Relaxed surfaces of Bi4SeS5 (R-3m)

Miller indices refer to the conventional cell with roughly a = 4.1 Å, c = 55.5 Å. A slab's termination, or an adsorbate's site, needn't be the most stable one. Unless it was free, the lattice is the bulk crystal's, which may come from another functional.

A (0001) slab (4 Bi, 5 S and 1 Se atoms), relaxed in r2SCAN+rVV10 with the first 4 atoms held:
10
Lattice="4.0409 0 0 -2.0205 3.4996 0 0 0 30.5541" pbc="T T F"
Bi 0 0 12.61
S 0 2.333 14.027
S 2.02 1.167 16.781
Bi 0 0 18.198
S 0 0 7.23
Bi 0 2.333 8.647
Se 2.02 1.167 10.629
S 0 2.333 20.052
Bi 2.02 1.167 21.907
S 0 0 23.323

A (1 0 -1 10) slab (16 Bi, 20 S and 4 Se atoms), relaxed in r2SCAN+rVV10:
40
Lattice="4.0409 0 0 0 22.1656 0 0 0 23.9111" pbc="T T F"
S 0 7.131 7.241
Se 2.02 0.215 7.313
Bi 2.02 8.758 7.295
S 2.02 18.092 7.252
Bi 0 19.717 7.31
S 0 11.321 7.475
Bi 0 2.326 7.623
Bi 2.02 13.314 7.669
S 2.02 4.271 7.886
S 0 15.24 7.944
S 2.02 8.962 9.925
S 0 19.974 9.942
Bi 2.02 21.795 10.142
Bi 0 10.773 10.151
S 2.02 12.998 10.242
Se 0 1.976 10.326
Bi 2.02 4.423 10.465
Bi 0 15.342 10.518
S 2.02 17.056 10.85
S 0 6.128 10.893
S 2.02 21.627 13.018
S 0 10.699 13.061
Bi 0 1.167 13.447
Bi 2.02 12.413 13.393
Se 2.02 3.614 13.585
S 0 14.758 13.669
Bi 0 5.96 13.769
Bi 2.02 16.983 13.76
S 2.02 7.782 13.969
S 0 18.793 13.986
S 0 1.319 16.025
S 2.02 12.515 15.967
Bi 0 14.442 16.242
Bi 2.02 3.264 16.288
S 2.02 16.435 16.436
Se 0 5.374 16.598
Bi 2.02 8.038 16.601
Bi 0 18.998 16.616
S 0 9.664 16.659
S 2.02 20.625 16.67

A (10-14) slab (16 Bi, 20 S and 4 Se atoms), relaxed in r2SCAN+rVV10:
40
Lattice="4.0409 0 0 0 19.4167 0 0 0 27.6079" pbc="T T F"
S 0 13.887 7.231
S 0 3.894 7.365
Bi 2.02 15.429 7.784
Bi 2.02 5.457 7.874
Se 0 8.046 8.621
S 0 17.862 8.711
Bi 2.02 0.333 9.466
Bi 2.02 10.044 9.472
S 0 11.806 10.312
S 2.02 14.864 10.346
S 0 2.03 10.423
S 2.02 5.023 10.463
Bi 0 16.552 11.092
Bi 0 6.727 11.157
S 2.02 18.619 11.794
Se 2.02 8.922 11.955
Bi 0 11.226 12.83
Bi 0 1.296 12.883
S 2.02 2.848 13.672
S 2.02 12.771 13.655
S 0 15.728 13.936
S 0 5.805 13.953
Bi 2.02 17.28 14.725
Bi 2.02 7.35 14.778
Se 0 9.653 15.653
S 0 19.374 15.814
Bi 2.02 2.024 16.516
Bi 2.02 11.849 16.451
S 0 13.552 17.145
S 2.02 16.546 17.185
S 0 3.712 17.261
S 2.02 6.769 17.296
Bi 0 8.532 18.136
Bi 0 18.243 18.142
S 2.02 0.714 18.897
Se 2.02 10.53 18.987
Bi 0 13.119 19.734
Bi 0 3.147 19.823
S 2.02 14.682 20.243
S 2.02 4.689 20.377
